Relaxed point defects in B2AsP (P3m1)

Each is one defect in a periodic cell, named by the atoms that it adds and removes. Nearby atoms may have rearranged, and its site needn't be the most stable one. Unless it was free, the lattice is the bulk crystal's, which may come from another functional.

One interstitial As atom (As19B36P18, charge -1), loosely relaxed in r2SCAN+rVV10:
73
Lattice="9.8186 0 0 4.9093 8.5032 0 0 0 10.8608" pbc="T T T"
B 6.444 1.868 0.017
B 3.448 1.978 0.002
B 4.925 4.701 0.039
B 8.186 4.696 0.023
B 11.454 4.676 0.029
B 9.771 7.545 0.02
B 13.016 7.51 0.049
B 9.435 1.936 0.229
B 6.489 7.298 0.177
As 3.243 1.87 2.064
As 6.513 1.869 2.101
As 4.901 4.706 2.114
As 8.173 4.708 2.118
As 11.441 4.706 2.114
As 9.803 7.537 2.112
As 13.072 7.536 2.134
As 9.736 1.896 2.202
As 6.535 7.495 2.182
B 1.603 0.926 2.81
B 4.889 0.927 2.818
B 3.263 3.766 2.822
B 8.129 0.916 2.889
B 6.538 3.76 2.851
B 9.806 3.788 2.889
B 4.886 6.587 2.888
B 8.187 6.586 2.889
B 11.443 6.595 2.866
P 1.658 0.949 4.788
P 4.939 0.933 4.767
P 8.175 0.928 4.835
P 3.294 3.794 4.773
P 6.56 3.774 4.817
P 9.824 3.786 4.838
P 4.915 6.613 4.841
P 8.198 6.6 4.84
P 11.462 6.6 4.838
B 3.342 1.911 5.325
B 9.813 1.887 5.427
B 4.927 4.723 5.449
B 6.552 1.883 5.454
B 8.188 4.717 5.481
B 11.467 4.705 5.473
B 13.094 7.546 5.497
B 6.561 7.553 5.458
B 9.825 7.551 5.464
As 3.435 1.951 7.347
As 6.593 1.881 7.541
As 9.854 1.882 7.499
As 4.955 4.757 7.536
As 8.201 4.714 7.568
As 11.481 4.704 7.57
As 6.589 7.59 7.555
As 9.839 7.55 7.555
As 13.112 7.55 7.598
B 1.822 1.052 8.012
B 4.956 0.947 8.252
B 8.224 0.944 8.322
B 9.839 3.749 8.299
B 3.334 3.795 8.267
B 6.563 3.773 8.285
B 4.956 6.634 8.323
B 8.198 6.613 8.296
B 11.468 6.598 8.301
P 2.006 1.88 9.694
P 4.903 0.942 10.222
As 0.69 0.399 10.31
P 8.002 0.944 10.293
P 9.818 3.697 10.267
P 3.364 3.826 10.255
P 6.543 3.765 10.255
P 4.87 6.503 10.286
P 8.149 6.594 10.264
P 11.404 6.569 10.265

One interstitial As atom (As19B36P18, charge +2, atomic moments summing to 0.5 μB), relaxed in r2SCAN+rVV10:
73
Lattice="9.8186 0 0 4.9093 8.5032 0 0 0 10.8608" pbc="T T T"
As 3.255 2.016 2.001
As 6.482 7.512 2.018
As 9.908 7.476 2.003
As 6.574 1.906 2.065
As 9.754 1.911 2.063
As 4.915 4.736 2.083
As 8.17 4.657 2.055
As 11.448 4.72 2.08
As 13.098 7.555 2.085
B 8.168 0.936 2.842
B 1.585 1.005 2.827
B 4.939 0.956 2.802
B 3.28 3.834 2.843
B 6.532 3.771 2.837
B 9.818 3.779 2.837
B 4.892 6.61 2.841
B 8.207 6.555 2.825
B 11.497 6.595 2.838
As 3.277 0.039 3.66
P 8.171 0.946 4.807
P 3.274 3.806 4.801
P 6.542 3.775 4.802
P 9.81 3.778 4.803
P 4.9 6.615 4.798
P 11.473 6.607 4.797
P 1.509 1.048 4.872
P 5.014 1.017 4.887
P 8.193 6.468 4.854
B 4.912 4.727 5.436
B 11.441 4.72 5.436
B 6.512 7.548 5.447
B 13.089 7.56 5.437
B 3.255 1.942 5.451
B 6.608 1.921 5.472
B 9.718 1.919 5.488
B 8.164 4.641 5.485
B 9.849 7.527 5.452
As 3.263 1.905 7.535
As 6.55 1.895 7.544
As 4.908 4.728 7.518
As 8.177 4.701 7.548
As 11.447 4.723 7.517
As 6.544 7.559 7.53
As 9.82 7.552 7.535
As 13.09 7.557 7.519
As 9.792 1.898 7.55
B 4.905 0.949 8.24
B 1.626 0.953 8.241
B 3.271 3.8 8.244
B 4.907 6.616 8.245
B 8.181 6.606 8.241
B 11.463 6.609 8.245
B 8.174 0.936 8.266
B 6.534 3.782 8.264
B 9.822 3.783 8.267
P 4.914 0.947 10.204
P 8.178 0.939 10.22
P 1.627 0.954 10.205
P 3.274 3.8 10.202
P 6.538 3.78 10.218
P 9.82 3.781 10.22
P 4.906 6.615 10.21
P 8.186 6.603 10.205
P 11.47 6.607 10.205
B 3.268 1.901 10.793
B 6.543 1.888 10.844
B 9.804 1.893 10.845
B 8.176 4.708 10.841
B 9.828 7.546 10.798
B 6.549 7.561 10.808
B 4.908 4.728 10.855
B 11.451 4.722 10.853
B 13.092 7.556 10.858

One interstitial B atom (As18B37P18, charge +2, atomic moments summing to 0.6 μB), loosely relaxed in r2SCAN+rVV10:
73
Lattice="9.8186 0 0 4.9093 8.5032 0 0 0 10.8608" pbc="T T T"
B 6.531 1.883 0.001
B 13.091 7.554 0
As 3.259 2.068 2.002
As 6.514 1.896 2.101
As 9.816 1.908 2.094
As 8.173 4.688 2.082
As 4.925 4.772 2.071
As 11.433 4.766 2.071
As 6.565 7.534 2.065
As 9.797 7.522 2.069
As 13.091 7.57 2.086
B 1.668 0.902 2.847
B 8.168 0.95 2.834
B 6.522 3.777 2.832
B 9.827 3.788 2.831
B 3.273 3.898 2.826
B 4.914 6.649 2.828
B 8.179 6.574 2.818
B 11.454 6.645 2.828
B 4.82 0.875 2.891
B 3.259 1.017 3.746
P 1.589 0.873 4.835
P 8.2 0.95 4.799
P 3.28 3.837 4.783
P 6.55 3.8 4.794
P 9.826 3.799 4.792
P 4.909 6.616 4.793
P 8.189 6.609 4.785
P 11.469 6.621 4.793
P 5.001 0.902 4.86
B 3.304 1.921 5.365
B 9.802 1.928 5.449
B 4.915 4.736 5.436
B 8.183 4.723 5.437
B 11.45 4.737 5.436
B 6.547 7.508 5.449
B 13.098 7.563 5.439
B 6.597 1.931 5.455
B 9.827 7.527 5.452
As 3.269 1.865 7.508
As 6.551 1.89 7.536
As 9.812 1.892 7.532
As 4.911 4.722 7.519
As 8.181 4.714 7.524
As 11.45 4.724 7.519
As 6.544 7.53 7.532
As 9.823 7.534 7.532
As 13.092 7.557 7.525
B 1.63 0.927 8.229
B 4.913 0.929 8.23
B 3.272 3.773 8.217
B 8.182 0.94 8.263
B 6.543 3.777 8.257
B 9.822 3.779 8.256
B 4.904 6.608 8.256
B 8.186 6.598 8.256
B 11.466 6.609 8.255
P 1.625 0.926 10.203
P 4.918 0.926 10.203
P 8.182 0.941 10.235
P 3.272 3.786 10.197
P 6.543 3.777 10.222
P 9.818 3.778 10.22
P 4.905 6.612 10.216
P 8.184 6.597 10.217
P 11.462 6.614 10.216
B 3.27 1.868 10.769
B 4.909 4.724 10.846
B 11.448 4.724 10.845
B 6.546 7.542 10.842
B 9.816 7.543 10.845
B 9.823 1.885 10.857
B 8.177 4.708 10.858

P in place of one B atom (As18B35P19, charge +2), loosely relaxed in r2SCAN+rVV10:
72
Lattice="9.8186 0 0 4.9093 8.5032 0 0 0 10.8608" pbc="T T T"
B 3.306 1.894 0.01
B 6.527 1.902 0.009
P 9.834 1.898 0.03
B 4.908 4.717 0.002
B 8.156 4.741 0.014
B 11.481 4.746 0.011
B 6.549 7.521 0.015
B 13.098 7.528 0.011
B 9.826 7.561 0.004
As 3.285 1.891 2.097
As 6.544 1.894 2.097
As 4.91 4.721 2.088
As 8.177 4.731 2.1
As 11.466 4.733 2.098
As 6.55 7.545 2.101
As 13.097 7.549 2.098
As 9.824 7.56 2.09
As 9.826 1.893 2.307
B 1.678 0.922 2.849
B 4.917 0.943 2.826
B 8.157 0.927 2.848
B 3.279 3.781 2.824
B 6.547 3.783 2.824
B 9.824 3.826 2.849
B 4.915 6.608 2.825
B 8.196 6.619 2.828
B 11.458 6.621 2.827
P 1.656 0.937 4.818
P 4.917 0.946 4.792
P 8.179 0.939 4.818
P 3.28 3.78 4.79
P 6.55 3.782 4.79
P 9.825 3.798 4.818
P 4.916 6.611 4.791
P 8.192 6.617 4.793
P 11.462 6.617 4.792
B 3.284 1.891 5.426
B 6.544 1.893 5.424
B 9.824 1.89 5.433
B 4.912 4.721 5.424
B 8.178 4.729 5.424
B 11.466 4.729 5.425
B 6.55 7.547 5.425
B 13.097 7.549 5.426
B 9.824 7.559 5.426
As 3.288 1.895 7.508
As 6.541 1.897 7.506
As 9.825 1.892 7.529
As 4.912 4.721 7.512
As 8.173 4.734 7.506
As 11.471 4.733 7.507
As 6.549 7.541 7.507
As 13.098 7.543 7.509
As 9.825 7.561 7.514
B 1.656 0.934 8.219
B 4.918 0.947 8.249
B 8.178 0.939 8.219
B 3.278 3.779 8.248
B 6.551 3.782 8.247
B 9.822 3.801 8.217
B 4.916 6.61 8.248
B 8.192 6.618 8.248
B 11.461 6.617 8.25
P 1.786 0.853 10.164
P 4.922 0.945 10.216
P 8.058 0.867 10.163
P 3.279 3.779 10.21
P 6.544 3.784 10.21
P 9.819 3.955 10.163
P 4.915 6.603 10.211
P 8.197 6.621 10.214
P 11.462 6.623 10.216

P in place of one B atom (As18B35P19, charge +1, atomic moments summing to 0.4 μB), loosely relaxed in r2SCAN+rVV10:
72
Lattice="9.8186 0 0 4.9093 8.5032 0 0 0 10.8608" pbc="T T T"
B 3.327 1.893 0.007
B 6.495 1.897 0.005
B 8.169 4.731 0.009
B 11.475 4.739 0.005
B 6.563 7.538 0.01
B 13.073 7.529 0.005
B 9.826 7.561 0.001
As 3.287 1.887 2.09
As 6.542 1.89 2.089
As 4.912 4.725 2.082
As 8.184 4.727 2.096
As 11.462 4.73 2.092
As 6.553 7.552 2.097
As 9.823 7.559 2.088
As 13.094 7.555 2.091
As 9.832 1.893 2.248
B 1.673 0.93 2.847
B 4.918 0.943 2.828
B 8.166 0.936 2.838
B 3.28 3.781 2.818
B 6.548 3.782 2.819
B 9.826 3.813 2.849
B 4.914 6.613 2.821
B 8.194 6.617 2.829
B 11.458 6.619 2.827
P 1.654 0.941 4.819
P 4.918 0.946 4.791
P 8.182 0.943 4.813
P 3.282 3.781 4.786
P 6.551 3.783 4.787
P 9.827 3.789 4.819
P 4.917 6.614 4.788
P 8.192 6.616 4.795
P 11.462 6.617 4.791
B 3.286 1.893 5.427
B 6.543 1.894 5.424
B 4.913 4.724 5.425
B 8.181 4.726 5.429
B 11.466 4.727 5.426
B 6.552 7.55 5.431
B 9.824 7.558 5.43
B 13.096 7.55 5.425
B 9.824 1.887 5.454
As 3.29 1.895 7.51
As 6.538 1.897 7.505
As 4.914 4.729 7.517
As 8.179 4.731 7.513
As 11.47 4.732 7.509
As 13.092 7.549 7.508
As 6.555 7.55 7.516
As 9.825 7.563 7.519
As 9.823 1.883 7.569
B 1.677 0.937 8.242
B 8.149 0.931 8.236
B 3.281 3.783 8.25
B 6.551 3.783 8.25
B 9.828 3.803 8.233
B 4.918 0.952 8.255
B 4.915 6.623 8.251
B 8.193 6.617 8.255
B 11.462 6.617 8.254
P 7.93 0.832 10.155
P 1.857 0.872 10.178
P 4.92 0.952 10.22
P 3.288 3.784 10.215
P 6.544 3.78 10.215
P 9.836 3.933 10.18
P 4.913 6.632 10.215
P 8.196 6.614 10.222
P 11.462 6.613 10.221
P 9.842 1.854 10.829
B 4.913 4.736 10.853

As in place of one B atom (As19B35P18, charge +2), loosely relaxed in r2SCAN+rVV10:
72
Lattice="9.8186 0 0 4.9093 8.5032 0 0 0 10.8608" pbc="T T T"
B 3.316 1.886 0.006
B 6.52 1.897 0.006
As 9.84 1.903 0.049
B 4.906 4.716 0
B 8.154 4.749 0.012
B 11.479 4.759 0.007
B 6.554 7.516 0.013
B 13.092 7.525 0.007
B 9.828 7.561 0.003
As 3.284 1.888 2.095
As 6.545 1.892 2.095
As 4.909 4.72 2.086
As 8.179 4.731 2.1
As 11.463 4.732 2.097
As 6.55 7.547 2.101
As 9.825 7.561 2.088
As 13.096 7.552 2.096
As 9.826 1.891 2.378
B 4.918 0.942 2.825
B 3.278 3.78 2.82
B 6.547 3.783 2.82
B 4.914 6.607 2.821
B 8.196 6.62 2.826
B 11.458 6.621 2.825
B 1.684 0.918 2.865
B 8.151 0.924 2.865
B 9.823 3.831 2.865
P 1.662 0.933 4.83
P 4.917 0.946 4.79
P 8.174 0.936 4.83
P 3.28 3.78 4.787
P 6.55 3.782 4.786
P 9.825 3.804 4.828
P 4.916 6.61 4.787
P 8.192 6.617 4.79
P 11.462 6.617 4.79
B 3.287 1.891 5.426
B 6.54 1.894 5.425
B 9.825 1.89 5.442
B 4.912 4.721 5.421
B 8.175 4.732 5.424
B 11.468 4.732 5.425
B 6.551 7.543 5.425
B 13.096 7.545 5.427
B 9.824 7.559 5.425
As 3.291 1.895 7.503
As 6.537 1.898 7.503
As 9.826 1.892 7.54
As 4.911 4.72 7.511
As 8.168 4.735 7.499
As 11.475 4.735 7.502
As 6.55 7.537 7.501
As 13.098 7.541 7.505
As 9.826 7.56 7.514
B 1.664 0.928 8.21
B 4.917 0.948 8.25
B 8.171 0.935 8.211
B 3.277 3.778 8.246
B 6.55 3.781 8.246
B 9.821 3.812 8.207
B 4.917 6.611 8.246
B 8.191 6.617 8.247
B 11.463 6.617 8.25
P 1.833 0.82 10.145
P 8.018 0.844 10.146
P 9.815 4.014 10.143
P 4.923 0.948 10.217
P 3.275 3.777 10.208
P 6.544 3.783 10.208
P 4.915 6.603 10.208
P 8.195 6.62 10.215
P 11.466 6.623 10.217

As in place of one B atom (As19B35P18, charge +1, atomic moments summing to 0.5 μB), loosely relaxed in r2SCAN+rVV10:
72
Lattice="9.8186 0 0 4.9093 8.5032 0 0 0 10.8608" pbc="T T T"
B 3.327 1.887 0.004
B 6.501 1.892 0.002
B 8.163 4.746 0.009
B 11.476 4.757 0.005
B 6.563 7.524 0.01
B 13.074 7.522 0.003
B 9.825 7.56 0.002
As 3.283 1.885 2.09
As 6.547 1.888 2.089
As 4.912 4.722 2.076
As 8.184 4.729 2.099
As 11.46 4.732 2.094
As 6.552 7.553 2.099
As 9.823 7.559 2.089
As 13.095 7.558 2.091
As 9.832 1.901 2.325
B 4.918 0.944 2.825
B 3.28 3.78 2.814
B 6.548 3.782 2.816
B 4.914 6.61 2.817
B 8.193 6.618 2.83
B 11.46 6.621 2.827
B 1.677 0.927 2.865
B 8.165 0.934 2.858
B 9.825 3.825 2.87
P 1.66 0.936 4.83
P 4.918 0.945 4.789
P 8.177 0.94 4.825
P 3.281 3.781 4.783
P 6.55 3.782 4.784
P 9.825 3.801 4.833
P 4.917 6.613 4.785
P 8.192 6.617 4.794
P 11.461 6.618 4.791
B 3.29 1.893 5.426
B 6.539 1.895 5.425
B 4.912 4.723 5.423
B 8.176 4.731 5.431
B 11.469 4.732 5.428
B 6.552 7.544 5.43
B 13.095 7.546 5.426
B 9.824 7.559 5.432
B 9.825 1.889 5.457
As 3.294 1.895 7.503
As 6.534 1.898 7.501
As 4.913 4.726 7.516
As 8.174 4.734 7.509
As 11.474 4.735 7.505
As 6.554 7.541 7.507
As 13.092 7.543 7.503
As 9.825 7.561 7.523
As 9.825 1.887 7.571
B 1.685 0.926 8.222
B 8.146 0.926 8.217
B 3.28 3.78 8.249
B 6.551 3.781 8.249
B 9.828 3.82 8.223
B 4.914 6.619 8.25
B 4.917 0.951 8.256
B 8.19 6.616 8.257
B 11.464 6.616 8.257
P 1.906 0.817 10.139
P 7.909 0.8 10.126
P 4.92 0.954 10.224
P 3.282 3.782 10.214
P 6.548 3.778 10.213
P 9.83 4.026 10.152
P 4.912 6.623 10.214
P 8.188 6.613 10.226
P 11.467 6.615 10.225
As 9.833 1.867 10.847
B 4.912 4.728 10.849

B in place of one As atom (As35B73P36, charge -2), relaxed in r2SCAN+rVV10:
144
Lattice="9.8186 -5.6688 -5.4304 0 11.3375 -5.4304 9.8186 5.6688 5.4304" pbc="T T T"
As 9.818 1.899 -8.768
As 8.208 4.791 -8.764
As 11.43 4.789 -8.764
As 13.024 7.55 -8.765
As 6.615 7.55 -8.765
B 9.819 7.556 -8.759
B 8.383 6.734 -8.112
B 11.257 6.731 -8.111
B 9.819 3.79 -8.047
P 8.184 0.94 -6.062
P 11.454 0.94 -6.062
P 6.554 3.788 -6.073
P 9.819 3.785 -6.078
P 13.083 3.789 -6.073
P 4.919 6.618 -6.073
P 8.215 6.634 -6.117
P 11.423 6.635 -6.116
P 14.718 6.619 -6.073
P 6.549 9.448 -6.079
P 9.819 9.41 -6.117
P 13.089 9.447 -6.079
P 3.268 9.455 -6.062
P 16.369 9.454 -6.062
P 9.819 -1.925 -6.023
B 8.187 -0.95 -5.42
B 11.45 -0.949 -5.42
B 6.55 1.895 -5.431
B 9.819 1.895 -5.432
B 13.088 1.896 -5.431
B 4.913 4.727 -5.433
B 8.189 4.744 -5.445
B 11.448 4.745 -5.445
B 14.725 4.728 -5.433
B 3.279 7.562 -5.43
B 6.566 7.556 -5.446
B 9.819 7.559 -5.408
B 13.072 7.555 -5.445
B 16.36 7.561 -5.43
B 1.634 10.402 -5.42
B 4.913 10.392 -5.432
B 8.196 10.377 -5.446
B 11.442 10.377 -5.446
B 14.724 10.392 -5.432
B 18.002 10.402 -5.42
B 9.817 -3.779 -5.207
As 6.55 7.559 -3.35
As 8.224 -0.998 -3.334
As 11.413 -0.999 -3.334
As 4.915 -0.946 -3.338
As 14.723 -0.947 -3.338
As 3.269 1.888 -3.329
As 6.556 1.879 -3.339
As 9.82 1.881 -3.342
As 13.084 1.88 -3.34
As 16.368 1.888 -3.33
As 1.632 4.724 -3.328
As 4.911 4.726 -3.341
As 8.185 4.729 -3.349
As 11.454 4.73 -3.349
As 14.728 4.726 -3.341
As 18.006 4.723 -3.328
As 3.267 7.574 -3.338
As 9.819 7.56 -3.335
As 13.088 7.559 -3.35
As 16.371 7.574 -3.338
As 4.904 10.398 -3.341
As 8.186 10.39 -3.35
As 11.453 10.39 -3.35
As 14.735 10.399 -3.341
As 6.533 13.228 -3.339
As 9.82 13.228 -3.341
As 13.106 13.229 -3.338
B 9.818 -2.118 -2.682
B 6.55 -1.89 -2.617
B 13.087 -1.89 -2.617
B 4.91 0.946 -2.602
B 8.191 0.916 -2.612
B 11.447 0.916 -2.612
B 14.728 0.946 -2.602
B 3.275 3.783 -2.6
B 6.551 3.778 -2.607
B 9.819 3.779 -2.609
B 13.087 3.779 -2.606
B 16.363 3.782 -2.6
B 1.635 6.617 -2.602
B 4.909 6.622 -2.607
B 8.183 6.616 -2.598
B 11.455 6.617 -2.598
B 14.729 6.622 -2.606
B 18.002 6.617 -2.601
B 9.819 9.449 -2.597
B 3.252 9.474 -2.612
B 6.545 9.451 -2.609
B 13.093 9.451 -2.608
B 16.387 9.474 -2.612
B 4.879 12.293 -2.612
B 8.179 12.282 -2.606
B 11.461 12.282 -2.606
B 14.759 12.293 -2.612
P 4.904 0.948 -0.632
P 8.186 0.934 -0.643
P 11.453 0.935 -0.643
P 14.734 0.948 -0.632
P 1.604 0.966 -0.593
P 18.033 0.966 -0.593
P 3.267 3.777 -0.632
P 6.546 3.778 -0.636
P 9.819 3.78 -0.638
P 13.091 3.78 -0.636
P 16.37 3.777 -0.632
P 4.908 6.616 -0.636
P 8.182 6.615 -0.632
P 11.455 6.615 -0.632
P 14.729 6.617 -0.636
P 6.545 9.45 -0.638
P 9.819 9.45 -0.631
P 13.092 9.45 -0.637
P 8.181 12.284 -0.635
P 11.457 12.285 -0.635
P 9.818 15.126 -0.632
B 3.266 1.888 0.01
B 6.549 1.884 -0.001
B 9.819 1.885 -0.003
B 13.09 1.886 0
B 16.371 1.888 0.01
B 4.907 4.723 0.001
B 8.182 4.724 0.007
B 11.454 4.725 0.007
B 14.731 4.723 0.002
B 6.546 7.559 0.007
B 9.818 7.559 0.012
B 13.092 7.559 0.008
B 8.182 10.393 0.008
B 11.455 10.394 0.008
B 9.819 13.232 0.002
As 8.182 4.731 2.101
As 11.454 4.732 2.101
As 9.818 7.56 2.105
B 6.545 3.783 2.829
B 9.818 3.78 2.83
B 13.091 3.784 2.829
B 8.187 6.62 2.857
B 11.449 6.621 2.858
B 9.819 9.444 2.858

B in place of one P atom (As36B73P35, charge -2), relaxed in r2SCAN+rVV10:
144
Lattice="9.8186 -5.6688 -5.4304 0 11.3375 -5.4304 9.8186 5.6688 5.4304" pbc="T T T"
As 9.818 1.898 -8.768
As 8.187 4.726 -8.769
As 6.552 7.552 -8.768
As 11.455 4.764 -8.745
As 9.852 7.537 -8.746
As 13.059 7.538 -8.747
B 9.825 3.786 -8.032
B 8.19 6.616 -8.033
B 11.456 6.616 -7.88
P 9.818 -1.894 -6.064
P 8.185 0.948 -6.068
P 11.455 0.951 -6.067
P 6.551 3.781 -6.071
P 9.849 3.814 -6.064
P 13.062 3.813 -6.064
P 4.914 6.612 -6.069
P 8.227 6.621 -6.064
B 11.456 6.615 -6.074
P 14.682 6.62 -6.065
P 3.27 9.448 -6.064
P 6.551 9.443 -6.068
P 9.833 9.403 -6.065
P 13.075 9.401 -6.065
P 16.358 9.443 -6.068
B 11.456 4.875 -5.485
B 9.951 7.48 -5.487
B 12.958 7.478 -5.488
B 9.819 -3.782 -5.414
B 8.181 -0.945 -5.429
B 11.455 -0.943 -5.429
B 6.544 1.89 -5.434
B 9.82 1.909 -5.439
B 13.09 1.909 -5.438
B 4.91 4.719 -5.434
B 8.19 4.727 -5.442
B 14.721 4.726 -5.442
B 6.564 7.547 -5.439
B 16.345 7.547 -5.439
B 3.274 7.556 -5.429
B 1.636 10.392 -5.413
B 4.912 10.389 -5.429
B 8.199 10.378 -5.439
B 11.455 10.38 -5.442
B 14.71 10.378 -5.439
B 17.997 10.389 -5.429
As 11.454 4.746 -3.381
As 9.839 7.543 -3.382
As 13.072 7.544 -3.383
As 8.189 -0.951 -3.338
As 11.454 -0.952 -3.339
As 14.722 -0.95 -3.338
As 4.909 -0.947 -3.341
As 3.273 1.888 -3.339
As 6.548 1.889 -3.342
As 9.821 1.895 -3.347
As 13.088 1.897 -3.346
As 16.362 1.889 -3.342
As 1.636 4.724 -3.341
As 4.911 4.725 -3.342
As 8.188 4.726 -3.349
As 14.721 4.727 -3.349
As 17.999 4.723 -3.342
As 3.273 7.567 -3.338
As 6.553 7.556 -3.347
As 16.357 7.555 -3.346
As 4.905 10.394 -3.339
As 8.189 10.383 -3.346
As 11.455 10.383 -3.349
As 14.722 10.385 -3.346
As 6.54 13.221 -3.338
As 9.818 13.224 -3.343
As 13.09 13.224 -3.342
B 6.546 -1.891 -2.606
B 9.82 -1.899 -2.603
B 13.09 -1.898 -2.603
B 4.91 0.945 -2.603
B 8.185 0.944 -2.608
B 11.455 0.944 -2.61
B 14.724 0.945 -2.607
B 3.273 3.78 -2.602
B 6.55 3.782 -2.607
B 9.83 3.788 -2.612
B 13.079 3.789 -2.612
B 16.358 3.781 -2.607
B 1.636 6.615 -2.606
B 4.91 6.617 -2.607
B 8.196 6.619 -2.612
B 11.455 6.613 -2.592
B 14.714 6.619 -2.612
B 17.999 6.616 -2.607
B 6.545 9.448 -2.61
B 9.822 9.431 -2.612
B 13.089 9.431 -2.612
B 16.365 9.448 -2.61
B 3.266 9.455 -2.602
B 4.902 12.285 -2.603
B 8.182 12.277 -2.607
B 11.454 12.275 -2.607
B 14.728 12.279 -2.607
P 1.636 0.944 -0.632
P 4.907 0.945 -0.634
P 8.185 0.937 -0.639
P 11.455 0.936 -0.641
P 14.724 0.938 -0.638
P 18.002 0.945 -0.634
P 3.273 3.776 -0.634
P 6.546 3.778 -0.639
P 9.822 3.779 -0.645
P 13.088 3.78 -0.644
P 16.363 3.777 -0.638
P 4.906 6.617 -0.638
P 8.185 6.614 -0.644
P 11.455 6.612 -0.639
P 14.725 6.614 -0.644
P 6.54 9.45 -0.641
P 9.819 9.443 -0.644
P 13.092 9.442 -0.644
P 8.176 12.28 -0.638
P 11.454 12.28 -0.638
P 9.821 15.117 -0.634
B 3.272 1.887 0.016
B 6.548 1.886 0.001
B 9.821 1.887 -0.004
B 13.088 1.888 -0.003
B 16.361 1.886 0.001
B 4.91 4.725 0.002
B 8.185 4.723 -0.004
B 11.455 4.724 0.002
B 14.725 4.723 -0.002
B 6.547 7.558 -0.004
B 9.82 7.555 0.003
B 13.09 7.555 0.003
B 8.182 10.387 -0.003
B 11.455 10.387 -0.002
B 9.816 13.224 0.002
As 8.183 4.723 2.087
As 11.454 4.724 2.089
As 9.819 7.556 2.09
B 6.546 3.778 2.824
B 9.819 3.778 2.827
B 13.09 3.778 2.828
B 8.181 6.614 2.827
B 11.455 6.614 2.831
B 9.818 9.448 2.828
